Relaxed surfaces of CsSnTe2 (C2/m)

Miller indices refer to the conventional cell with roughly a = 9.3 Å, b = 11.3 Å, c = 13.5 Å, beta = 104.9°. A slab's termination, or an adsorbate's site, needn't be the most stable one. Unless it was free, the lattice is the bulk crystal's, which may come from another functional.

A (22-1) slab (16 Cs, 16 Sn and 32 Te atoms), relaxed in r2SCAN+rVV10 with the first 30 atoms held:
64
Lattice="7.3183 0 0 1.5092 26.1154 0 0 0 32.5841" pbc="T T F"
Te 4.132 1.317 12.768
Cs 5.507 23.433 12.887
Cs 1.824 13.419 12.969
Te 1.955 9.575 13.09
Te 0.358 4.238 13.324
Cs 0.49 0.395 13.445
Cs 5.633 16.496 13.528
Sn 4.98 3.771 13.628
Te 5.5 12.497 13.646
Te 1.828 22.684 13.815
Te 5.876 8.057 14.416
Sn 3.071 7.008 14.642
Sn 2.957 20.116 15.355
Te 7.469 19.066 15.581
Te 4.199 4.439 16.182
Te 7.846 14.627 16.351
Sn 8.365 23.352 16.369
Cs 7.712 10.627 16.469
Cs 4.028 0.613 16.552
Te 5.669 22.885 16.673
Te 4.072 17.548 16.907
Cs 4.203 13.704 17.028
Cs 0.52 3.69 17.11
Sn 1.376 17.081 17.21
Te 1.895 25.806 17.229
Te 4.032 9.878 17.398
Te 2.271 21.367 17.999
Sn 6.784 20.317 18.224
Sn 5.161 7.31 18.938
Te 2.356 6.26 19.164
Te 1.737 18.476 8.595
Sn 4.57 19.475 8.929
Te 2.096 13.835 9.205
Cs 1.854 8.55 9.544
Cs 5.757 13.086 9.583
Te 5.501 16.806 9.642
Sn 2.794 16.302 10.01
Te 5.448 9.392 10.224
Sn 1.335 19.654 11.363
Te 4.1 20.375 11.604
Sn 6.531 6.713 11.909
Te 3.723 5.715 11.989
Te 1.919 17.045 12.574
Sn 4.657 10.065 12.77
Te 7.902 17.78 19.764
Sn 3.304 10.67 19.934
Cs 4.041 24.029 19.925
Te 2.586 1.753 19.965
Te 0.621 10.086 20.336
Te 6.133 4.634 20.447
Cs 7.611 14.002 20.367
Cs 6.265 0.751 20.655
Sn 3.443 4.187 20.848
Te 3.951 13.131 20.763
Cs 4.052 19.271 20.795
Te 7.759 22.717 20.839
Te 4.531 8.663 21.568
Sn 1.731 7.654 21.652
Sn 6.533 23.517 23.087
Te 2.701 4.665 23.431
Te 4.069 22.672 23.503
Cs 2.275 0.666 23.931
Cs 6.295 5.854 23.926
Te 7.417 25.718 24.31

A (22-1) slab (24 Cs, 24 Sn and 48 Te atoms), relaxed in r2SCAN+rVV10 with the first 32 atoms held:
96
Lattice="7.3183 0 0 1.5092 26.1154 0 0 0 39.7495" pbc="T T F"
Te 7.846 14.627 16.351
Sn 8.365 23.352 16.369
Cs 7.712 10.627 16.469
Cs 4.028 0.613 16.552
Te 5.669 22.885 16.673
Te 4.072 17.548 16.907
Cs 4.203 13.704 17.028
Cs 0.52 3.69 17.11
Sn 1.376 17.081 17.21
Te 1.895 25.806 17.229
Te 4.032 9.878 17.398
Te 2.271 21.367 17.999
Sn 6.784 20.317 18.224
Sn 5.161 7.31 18.938
Te 2.356 6.26 19.164
Te 7.913 17.749 19.765
Te 2.732 1.821 19.934
Sn 3.251 10.546 19.952
Cs 7.742 13.923 20.134
Cs 4.107 23.937 20.052
Te 7.873 10.079 20.255
Te 6.276 4.742 20.49
Cs 6.408 0.898 20.61
Cs 4.233 17 20.693
Sn 3.58 4.275 20.793
Te 4.099 13 20.811
Te 7.746 23.188 20.98
Te 4.476 8.561 21.581
Sn 1.67 7.511 21.807
Sn 1.556 20.619 22.521
Te 6.069 19.57 22.746
Te 2.799 4.943 23.347
Te 1.488 18.499 8.687
Sn 4.363 19.387 9.002
Te 1.768 13.753 9.064
Cs 5.44 12.953 9.494
Te 5.201 16.662 9.521
Cs 1.737 8.335 9.572
Sn 2.492 16.188 9.929
Te 5.325 9.258 10.236
Sn 1.248 19.54 11.53
Te 4.046 20.17 11.752
Te 3.728 5.517 12.023
Sn 6.481 6.665 12.046
Te 1.649 16.815 12.525
Te 4.35 1.079 12.791
Sn 4.54 9.958 12.776
Cs 1.592 13.137 12.855
Cs 5.699 23.256 12.885
Te 1.859 9.382 13.109
Cs 0.682 0.382 13.309
Te 0.334 4.16 13.297
Cs 5.321 16.682 13.399
Te 5.288 12.454 13.538
Sn 4.976 3.56 13.673
Te 1.969 22.707 13.86
Te 5.711 8.023 14.533
Sn 2.959 6.803 14.628
Sn 2.999 20.121 15.373
Te 7.476 19.051 15.564
Te 4.206 4.343 16.199
Sn 6.896 23.926 23.477
Cs 2.535 1.166 23.723
Cs 6.329 11.149 23.68
Te 6.477 15.147 23.651
Te 4.216 23.438 23.778
Cs 2.831 14.3 24.242
Cs 6.41 4.176 24.281
Te 2.631 18.166 24.271
Te 6.196 0.254 24.39
Sn 7.254 17.635 24.469
Te 2.661 10.324 24.581
Te 8.192 21.949 25.08
Sn 5.424 20.907 25.398
Sn 3.763 7.747 26.162
Te 0.976 6.662 26.344
Te 6.404 18.365 26.992
Cs 2.651 24.555 27.047
Sn 1.937 11.132 27.109
Te 1.185 2.218 27.184
Te 6.567 10.568 27.529
Cs 6.265 14.53 27.639
Te 4.747 5.08 27.662
Cs 4.867 1.23 27.863
Te 2.604 13.586 27.95
Cs 2.578 19.888 27.962
Te 6.386 23.212 27.989
Sn 2.058 4.64 28.077
Sn 7.638 8.114 28.805
Te 3.121 9.115 28.771
Sn 5.141 23.988 30.237
Te 2.659 23.175 30.612
Te 1.319 5.129 30.655
Cs 0.895 1.135 31.131
Cs 4.915 6.336 31.128
Te 4.529 0.037 31.508

A (311) slab (20 Cs, 20 Sn and 40 Te atoms), relaxed in r2SCAN+rVV10 with the first 44 atoms held:
80
Lattice="16.3556 0 0 -8.1937 15.5613 0 0 0 33.8567" pbc="T T F"
Te 10.327 2.145 13.458
Cs 0.846 2.223 13.476
Te 6.066 9.959 13.571
Sn -2.927 10.855 13.699
Cs 5.175 3.925 14.146
Te -5.927 11.91 14.064
Cs -1.274 6.33 14.33
Te 1.634 13.905 14.412
Sn -1.365 14.961 14.777
Te 14.191 0.296 14.905
Cs 3.055 8.031 15
Te 9.93 8.109 15.018
Te 3.823 0.439 15.137
Sn 0.496 11.599 15.395
Sn 7.306 8.91 15.772
Te 12.173 4.509 16.029
Te -2.128 12.4 16.148
Cs 4.747 12.477 16.166
Te 1.805 4.652 16.261
Sn 9.167 5.548 16.39
Te 6.168 6.603 16.754
Cs -7.279 14.179 16.836
Cs 10.821 1.023 17.02
Te -2.627 8.598 17.102
Sn 10.729 9.654 17.467
Te 1.736 10.55 17.596
Cs -1.206 2.724 17.69
Te 5.669 2.802 17.708
Te 7.724 10.693 17.827
Sn 12.591 6.292 18.085
Sn 3.045 3.603 18.462
Te -0.281 14.763 18.72
Te 9.967 7.093 18.839
Cs 0.486 7.17 18.857
Te 5.706 14.906 18.951
Sn 4.907 0.241 19.08
Te 1.907 1.296 19.445
Cs 4.815 8.872 19.527
Cs -1.634 11.277 19.711
Te 9.468 3.292 19.793
Sn 6.468 4.347 20.157
Te -2.525 5.243 20.286
Cs 2.695 12.979 20.381
Te -6.786 13.057 20.399
Cs 5.039 0.685 8.906
Cs 15.532 1.463 9.072
Te 4.956 4.457 9.455
Te 9.644 3.272 9.561
Te 4.537 15.177 10.65
Sn 7.181 3.928 10.811
Te -6.145 15.28 10.91
Sn 9.455 0.676 11.104
Cs 2.98 11.779 11.637
Te 14.211 3.662 11.707
Te 6.731 1.419 12.027
Sn 10.732 4.71 12.009
Cs 7.408 13.167 12.261
Te -2.223 13.404 12.284
Te 8.084 5.833 12.594
Sn 13.015 1.415 12.712
Sn -4.822 14.221 13.077
Te 0.18 9.821 13.327
Te 3.361 5.381 20.529
Sn 8.363 0.981 20.78
Sn 6.882 13.786 21.145
Te -4.543 9.369 21.263
Te 5.764 1.797 21.573
Cs 12.488 2.035 21.595
Sn 9.164 10.492 21.848
Te -3.19 13.782 21.83
Te 5.686 11.54 22.15
Cs 0.562 3.422 22.219
Sn -5.914 14.526 22.753
Te 1.493 15.484 22.946
Sn -3.639 11.274 23.046
Te 15.359 0.024 23.207
Te -6.103 11.929 24.296
Te -1.415 10.745 24.402
Cs 4.365 13.739 24.784
Cs -1.498 14.516 24.95

A (311) slab (28 Cs, 28 Sn and 56 Te atoms), relaxed in r2SCAN+rVV10 with the first 44 atoms held:
112
Lattice="16.3556 0 0 -8.1937 15.5613 0 0 0 39.2372" pbc="T T F"
Te -2.128 12.4 16.148
Cs 4.747 12.477 16.166
Te 1.805 4.652 16.261
Sn 9.167 5.548 16.39
Te 6.168 6.603 16.754
Cs -7.279 14.179 16.836
Cs 10.821 1.023 17.02
Te -2.627 8.598 17.102
Sn 10.729 9.654 17.467
Te 1.736 10.55 17.596
Cs -1.206 2.724 17.69
Te 5.669 2.802 17.708
Te 7.724 10.693 17.827
Sn 12.591 6.292 18.085
Sn 3.045 3.603 18.462
Te -0.281 14.763 18.72
Te 9.967 7.093 18.839
Cs 0.486 7.17 18.857
Te 5.706 14.906 18.951
Sn 4.907 0.241 19.08
Te 1.907 1.296 19.445
Cs 4.815 8.872 19.527
Cs -1.634 11.277 19.711
Te 9.468 3.292 19.793
Sn 6.468 4.347 20.157
Te -2.525 5.243 20.286
Cs 2.695 12.979 20.381
Te -6.786 13.057 20.399
Te 3.463 5.386 20.518
Sn 8.33 0.985 20.775
Sn 6.946 13.857 21.152
Te -4.542 9.456 21.41
Te 5.706 1.786 21.529
Cs 12.581 1.863 21.547
Te 1.445 9.599 21.641
Sn 8.808 10.495 21.77
Te 5.808 11.551 22.135
Cs 0.554 3.565 22.217
Cs 10.461 5.97 22.401
Te -2.986 13.546 22.483
Sn -5.986 14.601 22.847
Te 1.376 15.497 22.976
Cs -1.565 7.672 23.071
Te 5.309 7.75 23.089
Cs -0.683 1.44 8.962
Cs 5.236 0.578 9.197
Te 9.686 3.2 9.597
Te 4.975 4.375 9.74
Te 4.68 15.139 10.531
Te -6.139 15.236 10.898
Sn 7.294 3.905 10.951
Sn 9.579 0.599 11.211
Te 14.418 3.663 11.603
Cs 2.928 11.817 11.625
Sn 10.887 4.626 11.954
Cs 7.448 13.007 12.173
Te 6.946 1.464 12.295
Te -2.228 13.411 12.315
Sn 13.331 1.352 12.579
Te 8.285 5.781 12.704
Sn -4.815 14.266 13.094
Te 0.17 9.83 13.31
Te 10.711 2.074 13.432
Cs 1.072 2.354 13.394
Te 5.86 9.885 13.599
Cs -2.512 6.957 13.664
Sn -3.02 10.937 13.789
Te -5.876 11.898 14.047
Cs 5.047 4.107 14.138
Te 1.636 13.92 14.417
Te 14.492 0.222 14.77
Sn -1.37 15.006 14.794
Cs 2.979 7.977 15.017
Te 9.89 8.157 14.994
Te 3.844 0.468 15.161
Sn 0.493 11.588 15.39
Sn 7.25 8.938 15.743
Te 12.191 4.504 16.025
Te 15.54 0.083 23.212
Sn -4.069 11.211 23.494
Sn 2.688 8.561 23.848
Te 7.531 4.12 24.076
Te 9.647 11.992 24.244
Cs 0.202 12.172 24.22
Sn 4.551 5.143 24.443
Te 13.238 4.365 24.467
Te 1.546 6.23 24.821
Cs 6.328 0.481 25.099
Te 9.057 8.251 25.19
Sn 6.202 9.212 25.448
Te -2.678 10.264 25.638
Cs 5.693 13.192 25.573
Cs 10.303 2.234 25.843
Te 0.664 2.514 25.806
Te 3.011 10.319 25.927
Sn 7.997 5.883 26.143
Te -5.104 14.368 26.534
Sn 14.4 3.235 26.658
Te 4.429 3.124 26.942
Te 5.409 6.739 26.922
Cs 12.089 7.142 27.064
Sn -7.706 15.523 27.284
Te 13.313 0.925 27.634
Cs 0.253 8.332 27.613
Sn 1.796 3.989 28.027
Sn 4.081 0.683 28.286
Te 9.32 4.913 28.34
Te -1.498 5.01 28.706
Te 6.4 0.213 29.497
Te 1.689 1.388 29.64
Cs 6.139 4.01 30.041
Cs 12.058 3.147 30.275

A (041) slab (20 Cs, 20 Sn and 40 Te atoms), relaxed in r2SCAN+rVV10 with the first 40 atoms held:
80
Lattice="9.307 0 0 7.0269 26.6564 0 0 0 32.9543" pbc="T T F"
Cs 3.019 2.961 12.979
Sn 8.76 19.812 13.167
Te 5.907 5.326 13.492
Te 5.872 16.962 13.71
Te 6.996 22.424 13.724
Te 9.241 7.403 13.942
Sn 13.414 19.574 14.267
Sn 7.315 9.45 14.386
Cs 2.821 9.768 14.455
Cs 7.027 26.138 14.73
Te 11.649 22.182 14.842
Te 8.649 11.784 14.892
Te 12.338 13.675 15.302
Te 9.338 3.278 15.353
Cs 11.68 25.978 15.464
Cs 8.859 15.691 15.739
Sn 4.365 16.009 15.808
Sn 7.574 5.886 15.927
Te 11.747 18.056 16.252
Te 4.685 3.036 16.47
Te 5.809 8.497 16.484
Te 5.774 20.133 16.702
Sn 2.92 5.647 17.027
Sn 13.155 22.18 17.146
Cs 8.661 22.498 17.215
Cs 5.84 12.211 17.49
Te 10.462 8.255 17.601
Te 14.489 24.514 17.652
Te 5.872 16.008 18.113
Te 8.872 26.405 18.062
Cs 10.494 12.052 18.224
Cs 7.673 1.765 18.499
Sn 3.179 2.083 18.568
Sn 13.414 18.616 18.687
Te 1.253 4.13 19.012
Te 10.525 15.766 19.23
Te 11.649 21.227 19.244
Te 4.587 6.207 19.462
Sn 8.76 18.377 19.787
Cs 7.475 8.572 19.975
Te 10.155 18.069 8.136
Sn 8.824 20.673 8.864
Te 7.004 23.511 9.343
Cs 9.341 0.586 9.715
Te 7.414 14.847 9.729
Cs 13.398 17.198 10.047
Sn 8.781 17.099 10.286
Te 7.036 19.305 10.805
Te 9.27 4.224 10.952
Te 10.434 21.383 11.275
Sn 7.591 6.795 11.559
Sn 8.471 23.461 11.621
Cs 13.293 23.762 11.669
Cs 10.25 13.398 11.789
Te 5.883 9.532 12.072
Te 9.821 25.796 12.09
Te 6.476 0.948 12.453
Te 10.448 17.097 12.499
Cs 5.837 13.29 12.714
Sn 7.816 3.225 13.046
Sn 2.678 8.308 19.908
Cs 11.684 24.899 20.24
Te 4.018 10.585 20.501
Te 7.073 21.092 20.455
Te 4.61 2.001 20.883
Te 7.7 12.394 20.865
Cs 7.27 24.791 21.165
Cs 4.228 14.427 21.286
Sn 9.05 14.728 21.333
Sn 2.903 4.738 21.395
Te 7.087 16.806 21.679
Te 10.53 7.309 22.002
Te 10.485 18.885 22.149
Sn 8.74 21.091 22.668
Cs 13.429 20.991 22.907
Cs 10.46 10.947 23.239
Te 10.106 23.343 23.225
Te 10.516 14.678 23.611
Sn 8.696 17.516 24.091
Te 7.366 20.12 24.818

A (20-1) slab (12 Cs, 12 Sn and 24 Te atoms), relaxed in r2SCAN+rVV10:
48
Lattice="11.2964 0 0 -5.6482 13.0795 0 0 0 30.2829" pbc="T T F"
Cs 3.321 13.006 7.987
Te 3.352 9.297 8.511
Te -3.533 9.382 8.577
Te 5.761 5.483 8.895
Te 5.932 1.05 9.925
Sn 5.525 10.023 9.99
Cs -0.084 10.068 10.129
Sn 3.527 6.689 10.478
Sn 7.841 7.007 10.456
Cs 0.137 3.244 10.995
Sn 5.877 3.571 10.977
Te 5.496 12.513 11.069
Te 5.587 8.058 12.08
Te 3.573 4.165 12.391
Te 8.062 4.248 12.501
Cs 3.253 0.323 12.558
Cs 8.085 0.462 13.023
Te -2.349 9.621 13.158
Te 2.152 9.743 13.187
Te 0.168 5.989 13.568
Te 0.201 1.559 14.532
Sn -0.12 10.297 14.634
Cs 5.588 10.688 14.776
Sn -2.259 7.014 14.981
Sn 2.259 7.332 15.302
Cs 5.708 3.658 15.507
Sn 0.12 4.049 15.649
Te -0.201 12.787 15.751
Te -0.168 8.357 16.715
Te 9.144 4.603 17.096
Te 2.349 4.725 17.125
Cs 8.86 0.804 17.26
Cs 2.395 0.944 17.725
Te 3.234 10.098 17.781
Te -3.573 10.182 17.892
Te 5.709 6.288 18.203
Te 5.801 1.833 19.214
Sn 5.42 10.775 19.306
Cs -0.137 11.102 19.288
Sn 3.456 7.339 19.827
Sn 7.769 7.657 19.805
Cs 0.084 4.278 20.154
Sn 5.772 4.323 20.293
Te 11.013 0.217 20.358
Te 5.535 8.864 21.388
Te 3.533 4.964 21.706
Te 7.944 5.049 21.772
Cs 7.975 1.34 22.296

A (13-4) slab (20 Cs, 20 Sn and 40 Te atoms), relaxed in r2SCAN+rVV10 with the first 32 atoms held:
80
Lattice="15.0598 0 0 1.1772 18.1658 0 0 0 29.7203" pbc="T T F"
Sn 3.563 2.846 12.59
Te 9.866 15.184 12.65
Cs 5.309 8.15 13.232
Te 13.892 13.473 13.196
Te 1.787 9.692 13.43
Sn 5.828 17.354 13.357
Te 11.639 3.08 13.53
Cs 7.19 12.694 13.56
Cs 8.024 4.337 13.657
Te 3.575 13.951 13.687
Te 13.427 7.34 13.787
Sn 10.564 17.843 13.86
Te 1.322 3.558 14.022
Cs 9.905 8.882 13.985
Te 5.348 1.847 14.568
Sn 11.651 14.186 14.627
Sn 12.19 5.279 15.093
Te 3.434 17.617 15.153
Cs 13.937 10.583 15.735
Te 7.46 15.906 15.699
Sn 13.278 1.621 15.86
Te 10.415 12.125 15.933
Te 5.207 5.513 16.033
Cs 15.817 15.127 16.063
Cs 1.592 6.77 16.16
Te 12.203 16.384 16.19
Te 6.995 9.773 16.29
Sn 2.954 2.111 16.363
Te 9.949 5.991 16.525
Cs 3.472 11.315 16.488
Te 13.975 4.28 17.071
Sn 5.219 16.619 17.13
Te 11.716 8.475 8.221
Te 11.137 16.569 8.436
Sn 3.558 12.812 8.569
Te 11.424 2.588 8.743
Cs 7.671 3.931 8.816
Te 4.132 15.45 9.458
Cs 7.637 16.428 9.697
Sn 9.802 9.191 9.881
Sn 10.252 0.581 10.074
Te 1.127 12.958 10.301
Te 5.019 11.067 10.522
Cs 11.685 5.632 10.767
Te 8.167 7.271 10.848
Sn 12.184 15.005 10.752
Te 3.19 0.627 10.998
Cs 14.546 1.64 11.149
Cs 13.56 10.401 11.055
Te 9.862 11.578 11.054
Te 4.803 4.908 11.308
Te 7.92 1.187 11.448
Cs 1.36 6.404 11.424
Sn 2.206 15.555 11.536
Sn 2.917 11.783 12.108
Te 12.997 17.545 12.148
Te 10.845 1.919 17.572
Sn 5.865 7.681 17.612
Sn 6.575 3.909 18.184
Te 14.745 0.112 18.272
Cs 7.421 13.061 18.296
Te 3.979 14.557 18.413
Cs 9.296 17.824 18.572
Te 4.414 0.672 18.723
Te 13.979 7.887 18.666
Cs 10.282 9.064 18.665
Te 15.674 12.193 18.872
Sn 11.658 4.459 18.969
Cs 12.157 13.833 18.954
Te 3.763 8.398 19.199
Te 7.654 6.507 19.42
Sn 12.412 0.718 19.646
Sn 14.04 10.274 19.84
Cs 1.145 3.037 20.023
Te 4.65 4.014 20.263
Cs 1.111 15.533 20.904
Te 12.417 16.876 20.977
Sn 5.224 6.653 21.151
Te 12.705 2.896 21.284
Te 12.126 10.989 21.499

A (31-1) slab (16 Cs, 16 Sn and 32 Te atoms), relaxed in r2SCAN+rVV10 with the first 26 atoms held:
64
Lattice="14.2469 0 0 7.1417 16.0713 0 0 0 29.8023" pbc="T T F"
Te 13.046 4.89 12.22
Cs 8.798 12.083 12.559
Te 12.391 13.456 12.641
Sn 4.855 4.872 12.807
Sn 6.823 8.201 13.242
Sn 15.34 5.518 13.57
Sn 17.309 8.848 14.005
Te 9.773 0.264 14.171
Cs 13.366 1.636 14.253
Te 2.557 3.354 14.439
Te 9.118 8.829 14.592
Te 5.475 0.71 14.761
Cs 12.79 10.392 14.903
Cs 19.142 13.257 14.9
Te 5.069 6.868 15.041
Te 8.568 14.82 15.21
Te 7.987 4.224 15.364
Cs 11.424 5.942 15.549
Te 15.018 7.314 15.631
Sn 14.624 14.802 15.798
Sn 9.45 2.06 16.232
Sn 10.862 15.448 16.56
Sn 5.689 2.706 16.995
Te 5.294 10.194 17.161
Cs 8.888 11.566 17.243
Te 11.745 2.688 17.583
Te 18.715 12.631 8.237
Te 14.326 12.993 8.806
Cs 6.795 9.721 8.936
Te 10.367 10.975 9.336
Te 9.875 0.471 9.371
Cs 13.143 2.183 9.515
Sn 16.494 11.157 9.785
Sn 18.509 14.436 10.253
Sn 12.68 11.551 10.605
Te 7.164 6.456 11.149
Cs 10.846 7.705 11.142
Sn 14.692 14.859 11.068
Te 14.196 9.458 11.509
Te 20.809 15.067 11.567
Te 17.087 6.803 11.757
Cs 8.193 2.765 11.888
Cs 2.937 0.303 11.974
Te 16.767 13.04 12.069
Te 5.357 10.349 12.369
Te 12.329 13.3 17.433
Te 15.165 10.61 17.734
Cs 7.607 7.275 17.828
Cs 2.351 4.814 17.915
Te 7.704 0.775 18.045
Te 11.124 8.582 18.235
Te 17.736 14.191 18.293
Te 3.38 1.122 18.654
Sn 17.241 8.791 18.734
Cs 21.086 15.945 18.66
Sn 19.252 12.098 19.198
Sn 13.423 9.213 19.549
Sn 15.438 12.492 20.018
Cs 11.648 5.395 20.287
Te 14.916 7.107 20.431
Te 7.319 12.675 20.466
Cs 10.89 13.929 20.866
Te 17.606 10.656 20.996
Te 13.217 11.019 21.565

A (31-1) slab (24 Cs, 24 Sn and 48 Te atoms), relaxed in r2SCAN+rVV10 with the first 28 atoms held:
96
Lattice="14.2469 0 0 7.1417 16.0713 0 0 0 35.7832" pbc="T T F"
Te 8.568 14.82 15.21
Te 7.987 4.224 15.364
Cs 11.424 5.942 15.549
Te 15.018 7.314 15.631
Sn 14.624 14.802 15.798
Sn 9.45 2.06 16.232
Sn 10.862 15.448 16.56
Sn 5.689 2.706 16.995
Te 5.294 10.194 17.161
Cs 8.888 11.566 17.243
Te 12.326 13.284 17.429
Te 11.745 2.688 17.583
Te 15.243 10.64 17.751
Cs 15.417 4.251 17.893
Cs 7.522 7.116 17.89
Te 7.696 0.727 18.032
Te 11.194 8.679 18.201
Te 17.755 14.154 18.354
Cs 21.193 15.872 18.54
Te 3.398 1.173 18.622
Sn 17.25 8.661 18.788
Sn 19.219 11.99 19.223
Sn 13.489 9.307 19.551
Sn 15.457 12.637 19.986
Te 7.921 4.053 20.152
Cs 11.515 5.425 20.234
Te 14.953 7.143 20.42
Te 7.266 12.618 20.573
Te 18.729 12.696 8.239
Te 14.35 13.016 8.841
Cs 6.819 9.769 8.937
Te 9.866 0.527 9.412
Te 10.429 10.953 9.352
Cs 13.174 2.174 9.456
Sn 16.55 11.204 9.789
Sn 18.508 14.489 10.269
Sn 12.724 11.553 10.645
Te 7.154 6.526 11.115
Cs 10.879 7.66 11.149
Sn 14.701 14.889 11.099
Te 14.245 9.431 11.499
Te 20.813 15.118 11.572
Te 16.985 6.767 11.672
Cs 8.097 2.795 11.921
Cs 2.967 0.275 11.963
Te 16.789 13.077 12.09
Te 12.973 4.714 12.282
Te 5.329 10.396 12.362
Cs 8.775 12.122 12.496
Te 12.446 13.439 12.69
Sn 4.778 4.995 12.924
Sn 6.834 8.25 13.221
Sn 15.253 5.528 13.537
Sn 17.164 8.892 13.785
Te 9.774 0.252 14.188
Cs 13.327 1.604 14.326
Te 2.546 3.365 14.349
Te 9.137 8.849 14.552
Te 5.474 0.723 14.751
Cs 12.778 10.371 14.897
Cs 19.21 13.285 14.911
Te 5.007 7.012 15.03
Te 3.685 4.355 20.754
Cs 10.161 0.996 20.886
Cs 10.871 14.154 20.872
Te 17.465 10.644 21.032
Te 13.802 2.518 21.231
Te 6.146 8.002 21.434
Cs 9.612 9.763 21.458
Te 13.165 11.115 21.595
Sn 5.775 2.475 21.998
Sn 7.686 5.839 22.246
Sn 1.858 3.117 22.562
Sn 3.914 6.372 22.859
Te 17.635 13.999 23.093
Cs 7.059 15.316 23.287
Te 3.363 0.971 23.421
Te 9.966 6.653 23.501
Te 13.292 14.361 23.693
Cs 5.725 11.092 23.82
Cs 14.842 8.572 23.862
Te 5.954 4.6 24.111
Te 9.267 12.321 24.211
Te 8.694 1.936 24.284
Cs 12.06 3.707 24.634
Te 15.785 4.841 24.668
Sn 15.38 12.55 24.685
Sn 17.357 15.885 25.138
Sn 11.573 12.949 25.514
Sn 6.389 0.163 25.995
Cs 9.765 9.193 26.327
Te 12.51 0.414 26.432
Te 13.073 10.84 26.372
Cs 1.873 1.598 26.846
Te 15.731 14.423 26.942
Te 11.352 14.743 27.544

A (111) slab (12 Cs, 12 Sn and 24 Te atoms), relaxed in r2SCAN+rVV10 with the first 24 atoms held:
48
Lattice="7.3183 0 0 -0.8043 16.3358 0 0 0 33.6866" pbc="T T F"
Te 5.6 2.185 12.912
Cs 1.92 1.01 13.118
Sn 4.471 5.133 13.442
Cs -0.314 12.941 13.917
Te -0.042 6.071 13.963
Te 3.355 8.087 13.963
Sn 6.052 8.638 14.042
Te 3.328 14.081 14.014
Te -0.418 9.921 16.304
Sn 4.176 15.364 16.277
Te 3.756 1.595 16.356
Cs 3.224 11.061 16.401
Te -0.446 15.915 16.355
Sn 6.561 2.533 16.876
Cs 1.794 6.656 17.2
Te 5.432 5.481 17.406
Te 3.395 14.186 18.64
Cs -0.285 13.011 18.846
Sn 3.071 0.798 19.169
Cs 5.604 8.606 19.645
Te 5.876 1.736 19.69
Te 1.955 3.752 19.69
Te 1.928 9.746 19.742
Sn 4.651 4.303 19.769
Cs 3.213 2.703 7.917
Te 6.88 1.617 8.287
Te 0.427 16.057 9.356
Te 5.306 5.886 10.489
Cs 4.186 15.53 10.646
Sn 6.723 3.363 10.7
Cs 3.237 9.658 10.666
Te 2.062 4.115 11.046
Sn 0.71 6.845 11.278
Te 6.814 9.911 11.691
Te 5.425 5.631 22.003
Sn 2.757 11.039 22.021
Te 5.442 11.599 22.007
Te 1.649 13.669 21.952
Cs 1.791 6.714 22.219
Sn 4.393 14.697 22.613
Te 3.682 1.063 22.651
Cs 0.062 2.384 23.017
Te 1.991 9.82 24.347
Sn 0.949 13.269 24.767
Sn 3.233 0.358 25.363
Te 3.716 14.033 25.437
Te -0.311 15.794 25.414
Cs 5.573 10.411 25.481
